Relaxed structures from a DFT study of a vacancy of P in GaP (F-43m)

They can include metastable forms and reference structures, such as a clean host or a free molecule. Learned potentials proposed many of the starting structures, and made any amorphous part.

A periodic cell (Ga128P127, charge -1), relaxed in DD-r2SCAN (10.7% exact exchange):
255
Lattice="-10.8878 10.8878 10.8878 10.8878 -10.8878 10.8878 10.8878 10.8878 -10.8878" pbc="T T T"
Ga 10.773 10.507 -10.506
Ga 10.773 8.547 -8.546
P 12.174 7.012 -7.011
P 9.469 9.55 -6.827
Ga 10.899 5.57 -5.569
Ga 8.145 8.175 -5.463
Ga 13.594 8.174 -5.524
Ga 8.158 13.608 -5.445
P 12.235 4.159 -4.158
P 6.804 4.088 -4.087
P 17.692 4.078 -4.077
P 4.069 6.79 -4.067
P 9.524 6.827 -4.113
P 6.785 9.529 -4.084
P 9.54 12.232 -4.121
P 4.063 12.266 -4.057
Ga 10.899 2.771 -2.77
Ga 13.607 5.463 -2.752
Ga 5.451 2.72 -2.72
Ga 16.319 2.724 -2.723
Ga 2.719 5.413 -2.702
Ga 8.174 5.456 -2.742
Ga 5.434 8.162 -2.717
Ga 10.889 8.181 -2.75
Ga 2.711 10.897 -2.7
Ga 8.168 10.889 -2.744
Ga 5.435 13.631 -2.709
Ga 2.71 16.458 -2.595
P 6.868 1.387 -1.387
P 12.244 1.39 -1.389
P 17.664 1.359 -1.358
P 9.546 4.109 -1.378
P 14.957 4.098 -1.375
P 6.8 6.796 -1.365
P 12.252 6.823 -1.378
P 4.079 9.528 -1.352
P 9.521 9.525 -1.373
P 6.809 12.253 -1.369
P 4.069 4.044 -1.344
P 1.364 6.787 -1.343
P 1.357 12.266 -1.343
P 4.085 15.001 -1.339
P 1.286 1.154 -1.153
P 1.435 17.9 -1.153
Ga 5.521 0.036 -0.035
Ga 10.899 0.013 -0.012
Ga 16.305 -0.003 0.004
Ga 2.706 2.641 0.009
Ga 8.202 2.742 -0.008
Ga 13.6 2.737 -0.009
Ga 19.033 2.702 0.01
Ga 0.002 5.416 0.016
Ga 5.441 5.422 -0.001
Ga 16.322 5.448 -0.003
Ga 10.898 5.466 -0.008
Ga 2.724 8.158 0.009
Ga 8.162 8.165 -0.006
Ga -0.003 10.896 0.009
Ga 5.447 10.894 -0.001
Ga 10.885 10.88 -0.007
Ga 2.719 13.638 0.016
Ga 0.015 16.413 0.009
P 4.14 1.338 1.338
P 6.837 -1.361 1.362
P 12.248 -1.361 1.362
P 17.66 -1.361 1.362
P 20.357 1.338 1.385
P 9.548 1.372 1.362
P 14.948 1.372 1.361
P 1.36 4.042 1.362
P 6.824 4.081 1.359
P 12.248 4.1 1.362
P 17.673 4.081 1.364
P 4.087 6.792 1.363
P 9.53 6.813 1.361
P 1.36 9.527 1.362
P 6.804 9.527 1.362
P 9.53 12.24 1.363
P 4.088 12.262 1.36
P 1.36 15.012 1.362
Ga 2.835 -0.381 2.342
Ga 10.899 -2.735 2.736
Ga 16.305 -2.719 2.72
Ga 8.191 -0.003 2.72
Ga 13.598 0.013 2.736
Ga 0.015 2.641 2.715
Ga 5.464 2.702 2.713
Ga 10.896 2.737 2.732
Ga 16.295 2.742 2.731
Ga -2.72 5.422 2.724
Ga 2.719 5.416 2.708
Ga 8.174 5.448 2.726
Ga 13.599 5.466 2.732
Ga -0.003 8.158 2.715
Ga 5.447 8.159 2.724
Ga 10.885 8.174 2.731
Ga -2.726 10.894 2.724
Ga 2.724 10.896 2.715
Ga 8.162 10.889 2.729
Ga 0.001 13.638 2.708
Ga 5.441 13.632 2.724
Ga 2.706 16.413 2.715
Ga 5.521 -2.757 2.758
Ga 18.975 0.036 2.758
P 1.435 1.154 3.876
P 6.868 -4.109 4.11
P 12.244 -4.112 4.112
P 17.664 -4.081 4.082
P 4.14 -1.384 4.06
P 9.548 -1.361 4.094
P 14.948 -1.361 4.094
P 6.833 1.359 4.082
P 12.253 1.39 4.112
P 17.629 1.387 4.11
P -1.348 4.044 4.067
P 4.085 4.052 4.062
P 9.54 4.098 4.098
P 14.951 4.109 4.101
P -4.079 6.796 4.088
P 1.357 6.787 4.066
P 6.809 6.8 4.092
P 12.245 6.823 4.101
P -1.358 9.528 4.075
P 4.079 9.526 4.075
P 9.521 9.529 4.096
P -4.088 12.253 4.092
P 1.364 12.267 4.066
P 6.8 12.257 4.088
P -1.364 15.002 4.062
P 4.069 15.01 4.067
Ga 2.71 2.596 5.319
Ga 5.451 -5.442 5.443
Ga 16.319 -5.446 5.447
Ga 0.015 -0.008 5.364
Ga 5.464 -0.01 5.425
Ga 8.178 2.724 5.447
Ga 0.002 5.413 5.425
Ga 5.435 5.423 5.432
Ga -2.714 8.162 5.441
Ga 2.711 8.157 5.423
Ga 0.01 10.897 5.423
Ga 5.435 10.891 5.441
Ga -2.714 13.631 5.432
Ga 2.719 13.641 5.425
Ga 10.899 -5.493 5.494
Ga 8.202 -2.73 5.465
Ga 13.6 -2.731 5.46
Ga 10.896 0.009 5.46
Ga 16.295 0.008 5.465
Ga 13.597 2.771 5.494
Ga -5.453 5.456 5.466
Ga 10.89 5.463 5.475
Ga 8.168 8.164 5.467
Ga -5.447 10.889 5.467
Ga 10.889 10.873 5.473
Ga 8.174 13.597 5.466
P 1.373 4.007 6.73
P 4.069 -4.066 6.767
P 9.546 -4.1 6.831
P 1.36 -1.361 6.765
P 6.824 -1.363 6.804
P 12.248 -1.361 6.823
P 4.085 1.339 6.775
P 9.54 1.376 6.82
P -4.083 4.088 6.811
P 6.805 4.078 6.801
P -6.803 6.826 6.836
P -1.348 6.79 6.791
P 4.063 6.787 6.78
P 9.54 6.821 6.845
P -4.064 9.529 6.808
P 1.36 9.527 6.788
P 6.785 9.525 6.808
P -6.819 12.232 6.845
P 9.524 12.227 6.836
P -1.342 12.266 6.78
P 4.069 12.263 6.791
P 12.235 -6.881 6.881
P 12.261 4.159 6.881
Ga 5.441 -2.724 8.144
Ga 2.719 -0.015 8.138
Ga 0.002 2.703 8.136
Ga 5.435 2.709 8.146
Ga 2.709 5.395 8.118
Ga 5.407 8.158 8.146
Ga -2.686 10.896 8.146
Ga 8.174 -5.465 8.179
Ga 10.898 -2.731 8.188
Ga 8.174 0.004 8.171
Ga 10.89 2.753 8.186
Ga -2.71 5.442 8.165
Ga 8.158 5.446 8.168
Ga -5.424 8.175 8.186
Ga 0.008 8.157 8.151
Ga 10.902 8.174 8.247
Ga -8.181 10.88 8.247
Ga 2.713 10.897 8.151
Ga 8.145 10.878 8.186
Ga 10.899 -8.292 8.293
P 9.524 -6.836 9.549
P 6.8 -4.087 9.519
P 4.088 -1.359 9.515
P 9.53 -1.362 9.536
P 1.357 1.343 9.51
P 6.809 1.37 9.523
P -1.348 4.068 9.513
P 4.063 4.057 9.51
P 9.54 4.122 9.544
P -4.055 6.807 9.53
P 1.365 6.776 9.499
P 6.741 6.779 9.501
P -1.34 9.527 9.517
P 4.061 9.527 9.517
P 9.469 9.504 9.551
P -6.748 9.55 9.551
Ga 2.724 -2.714 10.881
Ga 8.162 -2.729 10.887
Ga 5.447 0.001 10.882
Ga -2.714 2.718 10.885
Ga 2.711 2.7 10.88
Ga 8.168 2.744 10.887
Ga 0.008 5.429 10.879
Ga 5.407 5.424 10.88
Ga -5.424 5.464 10.898
Ga 8.087 8.13 10.853
Ga -2.697 8.169 10.892
Ga 2.71 8.153 10.876
Ga -8.053 8.546 11.269
P 9.521 -4.096 12.248
P 1.36 -1.361 12.25
P 6.804 -1.361 12.25
P 4.079 1.352 12.249
P 1.36 4.065 12.25
P 6.785 4.085 12.247
P -1.34 6.794 12.249
P 4.061 6.794 12.25
P 9.469 6.828 12.226
P 4.079 -4.074 12.25
P 9.521 1.374 12.251
P -4.064 4.085 12.252
P -6.748 6.828 12.273
Ga 5.447 -2.723 13.617
Ga 2.724 -0.008 13.619
Ga 0.01 2.7 13.62
Ga 5.435 2.718 13.614
Ga -2.686 5.424 13.619
Ga 2.713 5.429 13.62
Ga 8.145 5.464 13.601
P 4.088 -1.363 14.984
P 1.364 1.343 14.989
P -1.342 4.057 14.989
P 4.069 4.068 14.986
Ga 2.719 -2.707 16.361
Ga 2.719 2.703 16.363
P 1.36 -1.361 17.734

A periodic cell (Ga128P127, charge +3), relaxed in r2SCAN:
255
Lattice="-10.9039 10.9039 10.9039 10.9039 -10.9039 10.9039 10.9039 10.9039 -10.9039" pbc="T T T"
Ga 10.604 7.879 -7.878
P 12.299 6.789 -6.788
P 9.515 9.574 -6.788
Ga 10.881 5.411 -5.41
Ga 8.136 8.156 -5.41
P 6.811 4.085 -4.085
P 12.274 4.077 -4.077
P 4.087 6.816 -4.087
P 9.537 6.811 -4.077
P 6.803 9.549 -4.077
P 4.088 12.265 -4.09
Ga 5.45 2.724 -2.724
Ga 10.898 2.717 -2.717
Ga 16.343 2.736 -2.735
Ga 8.168 5.442 -2.713
Ga 13.626 5.453 -2.716
Ga 5.443 8.172 -2.717
Ga 10.894 8.168 -2.7
Ga 2.727 10.898 -2.728
Ga 8.178 10.9 -2.716
Ga 5.461 13.618 -2.735
P 1.395 1.389 -1.389
P 6.819 1.365 -1.365
P 12.267 1.362 -1.361
P 17.707 1.367 -1.366
P 4.091 4.094 -1.365
P 9.541 4.088 -1.36
P 14.991 4.09 -1.362
P 6.814 6.816 -1.36
P 12.267 6.812 -1.355
P 4.087 9.542 -1.361
P 9.538 9.541 -1.355
P 6.816 12.265 -1.362
P 4.092 14.982 -1.366
Ga 5.505 -0.01 0.011
Ga 10.908 -0.001 0.001
Ga 16.33 0.01 -0.009
Ga 8.187 2.725 0.004
Ga 13.624 2.729 -0.001
Ga 2.715 2.78 0.011
Ga 10.902 5.449 0.006
Ga 5.451 5.461 0.004
Ga 2.725 8.182 0.001
Ga 8.175 8.177 0.006
Ga 0.001 10.899 0.001
Ga 5.454 10.898 -0.001
Ga 2.736 13.604 -0.009
Ga 0.01 16.302 0.011
P 4.115 1.389 1.331
P 6.849 -1.363 1.363
P 12.267 -1.363 1.363
P 17.684 -1.363 1.363
P -1.389 1.389 1.396
P 9.548 1.366 1.363
P 14.985 1.366 1.364
P 1.363 4.123 1.363
P 6.826 4.101 1.356
P 12.267 4.089 1.363
P 4.092 6.822 1.363
P 9.542 6.816 1.363
P 1.363 9.541 1.363
P 6.815 9.541 1.363
P 4.092 12.259 1.364
P 1.363 14.959 1.363
Ga 5.505 -2.716 2.716
Ga 10.908 -2.725 2.726
Ga 16.33 -2.736 2.736
Ga 8.203 0.01 2.736
Ga 13.625 -0.001 2.726
Ga 19.028 -0.01 2.716
Ga 10.909 2.729 2.728
Ga 16.346 2.725 2.723
Ga 0.01 2.78 2.716
Ga 5.493 2.767 2.749
Ga 13.631 5.449 2.721
Ga 2.736 5.477 2.736
Ga 8.186 5.461 2.732
Ga 0.001 8.182 2.726
Ga 5.454 8.184 2.728
Ga 10.904 8.179 2.722
Ga -2.729 10.898 2.728
Ga 2.725 10.899 2.725
Ga 8.175 10.905 2.721
Ga -0.01 13.604 2.736
Ga 5.451 13.621 2.723
Ga 2.715 16.302 2.716
Ga 3.025 0.299 3.026
P 6.819 -4.091 4.092
P 12.267 -4.088 4.088
P 17.707 -4.093 4.093
P 4.115 -1.396 4.115
P 9.548 -1.363 4.092
P 14.985 -1.363 4.092
P 1.33 1.389 4.115
P 6.826 1.367 4.093
P 12.266 1.362 4.088
P 17.714 1.365 4.092
P -1.366 4.094 4.092
P 4.092 4.1 4.093
P 9.543 4.09 4.088
P 14.992 4.088 4.087
P -4.088 6.816 4.087
P 1.363 6.822 4.092
P 6.816 6.817 4.088
P 12.266 6.812 4.082
P -1.362 9.542 4.088
P 4.087 9.54 4.088
P 9.538 9.541 4.082
P -4.09 12.265 4.089
P 1.363 12.259 4.092
P 6.813 12.266 4.087
P -1.367 14.982 4.093
P 4.091 14.988 4.092
Ga 10.898 -5.443 5.444
Ga 13.635 2.717 5.444
Ga 10.907 5.453 5.443
Ga -2.718 8.172 5.444
Ga 8.178 8.181 5.443
Ga 5.443 10.909 5.444
Ga 5.45 -5.45 5.451
Ga 16.343 -5.462 5.462
Ga 2.715 -2.716 5.506
Ga 8.187 -2.723 5.451
Ga 13.624 -2.727 5.455
Ga 0.01 -0.01 5.506
Ga 5.493 0.022 5.494
Ga 10.909 0.001 5.455
Ga 16.346 -0.003 5.452
Ga -2.724 2.724 5.451
Ga 8.19 2.736 5.462
Ga 2.748 2.767 5.494
Ga 0.003 5.461 5.451
Ga 5.461 5.464 5.462
Ga 2.727 8.184 5.455
Ga -0.002 10.898 5.455
Ga -2.736 13.618 5.462
Ga 2.722 13.621 5.452
P 6.811 -6.811 6.812
P 12.274 -6.803 6.804
P 4.091 -4.091 6.82
P 9.541 -4.087 6.814
P 1.363 -1.363 6.849
P 6.826 -1.371 6.827
P 12.267 -1.363 6.815
P -1.366 1.365 6.82
P 4.092 1.367 6.826
P 9.543 1.362 6.816
P -4.086 4.085 6.812
P 1.355 4.101 6.827
P 6.818 4.093 6.819
P 12.259 4.077 6.804
P -1.361 6.816 6.814
P 4.088 6.817 6.816
P 9.538 6.813 6.81
P -4.077 9.549 6.804
P 1.363 9.541 6.815
P 6.803 9.533 6.804
P -1.362 12.265 6.816
P 4.087 12.266 6.814
Ga 10.881 -8.137 8.137
Ga 13.652 5.411 8.137
Ga -5.411 8.156 8.137
Ga 10.914 8.188 8.125
Ga 8.136 10.926 8.137
Ga 8.168 -5.44 8.169
Ga 13.626 -5.443 8.179
Ga 5.451 -2.723 8.188
Ga 10.902 -2.72 8.176
Ga 2.736 0.01 8.204
Ga 8.186 0.005 8.187
Ga 0.003 2.725 8.188
Ga 5.461 2.736 8.191
Ga 10.907 2.717 8.179
Ga -2.714 5.442 8.169
Ga 2.731 5.461 8.187
Ga 8.179 5.454 8.18
Ga 0.005 8.176 8.176
Ga 5.442 8.181 8.179
Ga -2.717 10.9 8.179
Ga 2.72 10.905 8.176
P 9.537 -6.804 9.538
P 6.814 -4.087 9.542
P 12.267 -4.082 9.538
P 4.092 -1.363 9.549
P 9.542 -1.364 9.543
P 1.363 1.366 9.549
P 6.816 1.362 9.543
P 12.266 1.356 9.538
P -1.361 4.088 9.542
P 4.088 4.09 9.543
P 9.538 4.084 9.539
P -4.078 6.811 9.538
P 1.362 6.816 9.543
P 6.81 6.813 9.539
P 12.234 6.789 9.515
P -1.356 9.541 9.538
P 4.081 9.541 9.538
P 9.514 9.508 9.515
P -6.789 9.574 9.515
Ga 10.604 -10.605 10.605
Ga -7.879 7.879 10.605
Ga 8.136 -8.137 10.882
Ga 5.443 -5.443 10.899
Ga 10.894 -5.426 10.894
Ga 2.725 -2.725 10.909
Ga 8.175 -2.72 10.903
Ga 0.001 -0.001 10.909
Ga 5.454 0.001 10.91
Ga -2.718 2.717 10.899
Ga 2.727 2.729 10.91
Ga 8.179 2.717 10.908
Ga -5.411 5.411 10.882
Ga 0.005 5.449 10.903
Ga 5.442 5.453 10.908
Ga -2.701 8.168 10.894
Ga 2.721 8.179 10.905
Ga 8.124 8.188 10.915
P 9.515 6.789 12.235
P 6.803 -6.803 12.275
P 4.087 -4.088 12.268
P 9.538 -4.082 12.267
P 1.363 -1.363 12.267
P 6.815 -1.363 12.267
P -1.362 1.362 12.268
P 4.087 1.362 12.267
P 9.538 1.356 12.267
P -4.078 4.077 12.275
P 1.363 4.089 12.267
P 6.803 4.077 12.26
P -6.789 6.789 12.3
P -1.356 6.812 12.267
P 4.081 6.812 12.267
Ga 8.179 -5.443 13.627
Ga 5.454 -2.727 13.625
Ga 2.725 -0.001 13.626
Ga -0.002 2.729 13.625
Ga 5.443 2.717 13.636
Ga 2.72 5.449 13.632
Ga -2.717 5.453 13.627
Ga 8.136 5.411 13.653
P 4.092 -1.363 14.986
P 1.363 1.366 14.986
P -1.362 4.09 14.991
P 4.087 4.088 14.992
Ga 5.461 -5.462 16.344
Ga 2.736 -2.736 16.331
Ga -0.01 0.01 16.331
Ga 5.451 -0.003 16.347
Ga -2.736 2.736 16.344
Ga 2.722 2.725 16.347
P 4.092 -4.093 17.708
P 1.363 -1.363 17.685
P -1.367 1.367 17.708
P 4.091 1.365 17.714
Ga 2.715 -0.01 19.029

A periodic cell (Ga128P127, charge +1), relaxed in r2SCAN:
255
Lattice="-10.9039 10.9039 10.9039 10.9039 -10.9039 10.9039 10.9039 10.9039 -10.9039" pbc="T T T"
Ga 10.915 10.89 -10.889
Ga 10.931 8.205 -8.204
P 12.279 6.84 -6.84
P 9.566 9.554 -6.841
P 6.814 12.267 -6.814
Ga 5.451 5.452 -5.452
Ga 10.895 5.464 -5.464
Ga 8.189 8.171 -5.464
Ga 13.628 8.177 -5.441
Ga 10.902 10.903 -5.442
P 6.815 4.09 -4.09
P 12.267 4.1 -4.1
P 4.089 6.815 -4.09
P 9.544 6.819 -4.091
P 6.825 9.542 -4.101
P 4.088 12.268 -4.087
Ga 5.451 2.727 -2.726
Ga 10.901 2.732 -2.732
Ga 16.355 2.726 -2.726
Ga 2.724 5.453 -2.725
Ga 8.176 5.452 -2.726
Ga 13.628 5.452 -2.724
Ga 5.457 8.177 -2.732
Ga 10.903 8.179 -2.72
Ga 2.725 10.902 -2.726
Ga 8.177 10.903 -2.725
Ga 5.451 13.63 -2.726
Ga 2.732 16.367 -2.714
P 6.813 1.364 -1.363
P 12.265 1.368 -1.367
P 17.719 1.359 -1.359
P 4.088 4.089 -1.363
P 9.539 4.09 -1.364
P 14.993 4.088 -1.363
P 1.362 6.817 -1.364
P 6.815 6.815 -1.364
P 12.266 6.814 -1.361
P 4.092 9.54 -1.368
P 9.539 9.541 -1.361
P 6.812 12.268 -1.363
P 4.083 14.995 -1.359
P 1.376 1.339 -1.339
P 1.348 17.743 -1.338
Ga 5.46 0 0.001
Ga 10.904 0.002 -0.002
Ga 16.348 -0.001 0.001
Ga 2.725 2.736 0.001
Ga 8.178 2.725 0.001
Ga 13.627 2.727 -0.001
Ga -0.001 5.458 0.001
Ga 5.45 5.453 0.001
Ga 10.902 5.451 0.002
Ga 2.727 8.18 -0.002
Ga 8.176 8.177 0.002
Ga 5.451 10.902 -0.001
Ga 2.724 13.624 0.001
Ga -0.002 16.346 0.001
Ga 2.704 19.101 0.023
P 4.062 1.337 1.35
P 6.817 -1.363 1.363
P 12.265 -1.363 1.363
P 17.714 -1.363 1.363
P -1.342 1.34 1.378
P 9.541 1.364 1.363
P 14.989 1.364 1.364
P 1.362 4.093 1.363
P 6.802 4.077 1.362
P 12.265 4.089 1.363
P -1.365 6.817 1.364
P 4.088 6.817 1.363
P 9.535 6.81 1.364
P 1.362 9.541 1.363
P 6.814 9.541 1.363
P 4.088 12.265 1.364
P 1.362 14.989 1.363
P -1.338 17.745 1.35
Ga 5.461 -2.726 2.726
Ga 10.904 -2.728 2.728
Ga 16.348 -2.725 2.726
Ga 2.704 -0.023 2.707
Ga 8.183 -0.001 2.725
Ga 13.627 0.002 2.728
Ga 19.07 -0.001 2.727
Ga -0.001 2.736 2.726
Ga 5.439 2.714 2.734
Ga 10.904 2.727 2.727
Ga 16.353 2.725 2.726
Ga 8.17 5.446 2.728
Ga -2.727 5.453 2.726
Ga 2.724 5.458 2.726
Ga 13.629 5.451 2.725
Ga -0.003 8.18 2.728
Ga 5.451 8.179 2.727
Ga 10.901 8.176 2.725
Ga -2.728 10.902 2.727
Ga 2.726 10.902 2.728
Ga 8.176 10.905 2.725
Ga -0.001 13.624 2.725
Ga 5.45 13.628 2.726
Ga 2.724 16.345 2.727
Ga -2.715 16.368 2.734
P 6.814 -4.09 4.09
P 12.265 -4.094 4.094
P 17.72 -4.085 4.085
P 4.064 -1.377 4.066
P 9.541 -1.363 4.09
P 14.99 -1.363 4.09
P 1.348 1.338 4.065
P 6.812 1.359 4.085
P 12.266 1.368 4.094
P -1.365 4.089 4.09
P 4.083 4.087 4.085
P 9.538 4.088 4.09
P 14.992 4.09 4.091
P -4.092 6.815 4.091
P 1.361 6.817 4.09
P 6.812 6.814 4.09
P 12.265 6.814 4.087
P -1.369 9.54 4.094
P 4.092 9.541 4.094
P 9.539 9.54 4.087
P -4.089 12.268 4.09
P 1.362 12.265 4.09
P 6.815 12.267 4.09
P -1.36 14.995 4.085
P 4.088 14.993 4.09
Ga 5.439 0.008 5.441
Ga 2.732 2.714 5.441
Ga 5.451 -5.453 5.453
Ga 10.901 -5.458 5.458
Ga 8.178 -2.726 5.452
Ga 13.627 -2.727 5.453
Ga 10.904 0.001 5.453
Ga 16.353 0 5.452
Ga -2.728 2.727 5.453
Ga 8.176 2.726 5.453
Ga 13.63 2.732 5.458
Ga -5.453 5.452 5.453
Ga -0.001 5.453 5.452
Ga 5.451 5.451 5.453
Ga 10.903 5.452 5.451
Ga -2.734 8.177 5.458
Ga 2.725 8.179 5.453
Ga 8.177 8.178 5.451
Ga -0.002 10.902 5.453
Ga 5.456 10.905 5.458
Ga -2.727 13.631 5.452
Ga 2.724 13.629 5.452
P 6.814 -6.816 6.816
P 12.267 -6.826 6.826
P 4.088 -4.09 6.815
P 9.539 -4.09 6.816
P 1.362 -1.363 6.819
P 6.802 -1.365 6.804
P 12.265 -1.363 6.815
P -1.365 1.364 6.815
P 4.083 1.359 6.813
P 9.538 1.363 6.814
P -4.091 4.09 6.816
P 1.36 4.078 6.804
P 6.813 4.088 6.814
P 12.264 4.1 6.827
P -1.366 6.815 6.816
P 4.088 6.814 6.814
P 9.539 6.814 6.815
P -4.102 9.542 6.827
P 1.362 9.541 6.815
P 6.824 9.539 6.826
P -6.816 12.267 6.815
P -1.365 12.268 6.814
P 4.089 12.267 6.816
Ga 10.895 -8.189 8.189
Ga 8.176 -5.452 8.178
Ga 5.45 -2.726 8.179
Ga 10.902 -2.725 8.177
Ga 2.724 -0.001 8.184
Ga 8.171 0.001 8.172
Ga -0.001 2.725 8.179
Ga 5.451 2.726 8.178
Ga 10.903 2.725 8.179
Ga 2.726 5.446 8.172
Ga -2.728 5.452 8.178
Ga 8.176 5.451 8.178
Ga -5.465 8.17 8.19
Ga 0 8.177 8.177
Ga 5.449 8.178 8.179
Ga 10.903 8.178 8.168
Ga -2.726 10.904 8.179
Ga 2.723 10.905 8.177
Ga 8.187 10.912 8.188
P 9.543 -6.817 9.545
P 6.815 -4.09 9.541
P 4.088 -1.363 9.543
P 9.535 -1.363 9.537
P 1.361 1.364 9.543
P 6.812 1.363 9.54
P 12.265 1.361 9.54
P -1.366 4.09 9.541
P 4.088 4.088 9.54
P 9.539 4.089 9.54
P -4.092 6.819 9.545
P 1.362 6.81 9.536
P 6.814 6.814 9.54
P -1.363 9.541 9.54
P 4.086 9.54 9.54
P 9.562 9.526 9.564
P -6.842 9.554 9.567
Ga 8.187 -8.188 10.896
Ga 5.456 -5.458 10.903
Ga 2.726 -2.728 10.906
Ga 8.176 -2.725 10.903
Ga -0.003 0.002 10.906
Ga 5.451 0.001 10.906
Ga 10.901 -0.002 10.902
Ga -2.733 2.732 10.903
Ga 2.725 2.727 10.906
Ga 8.177 2.725 10.905
Ga -5.464 5.463 10.897
Ga 0 5.451 10.903
Ga 5.449 5.452 10.905
Ga -2.721 8.179 10.905
Ga 2.723 8.176 10.902
Ga 8.166 8.177 10.905
P 6.824 -6.826 12.269
P 4.092 -4.094 12.267
P 1.362 -1.363 12.267
P 6.814 -1.363 12.267
P -1.369 1.368 12.267
P 4.092 1.368 12.268
P 9.539 1.361 12.267
P -4.101 4.1 12.269
P 1.362 4.089 12.267
P 6.825 4.101 12.266
P -6.84 6.839 12.282
P -1.362 6.814 12.268
P 4.086 6.814 12.267
Ga 5.451 -2.727 13.629
Ga 2.727 0.002 13.628
Ga -0.002 2.727 13.629
Ga 5.457 2.732 13.631
Ga -2.726 5.452 13.63
Ga 2.723 5.451 13.631
P 4.088 -1.363 14.991
P 1.362 1.364 14.991
P -1.365 4.088 14.994
P 4.089 4.09 14.993
Ga 2.724 -2.725 16.35
Ga -0.001 -0.001 16.35
Ga 5.45 0 16.355
Ga -2.728 2.726 16.356
Ga 2.724 2.725 16.355
P 4.083 -4.085 17.721
P 1.362 -1.363 17.715
P -1.36 1.359 17.721
Ga 2.725 -0.001 19.072
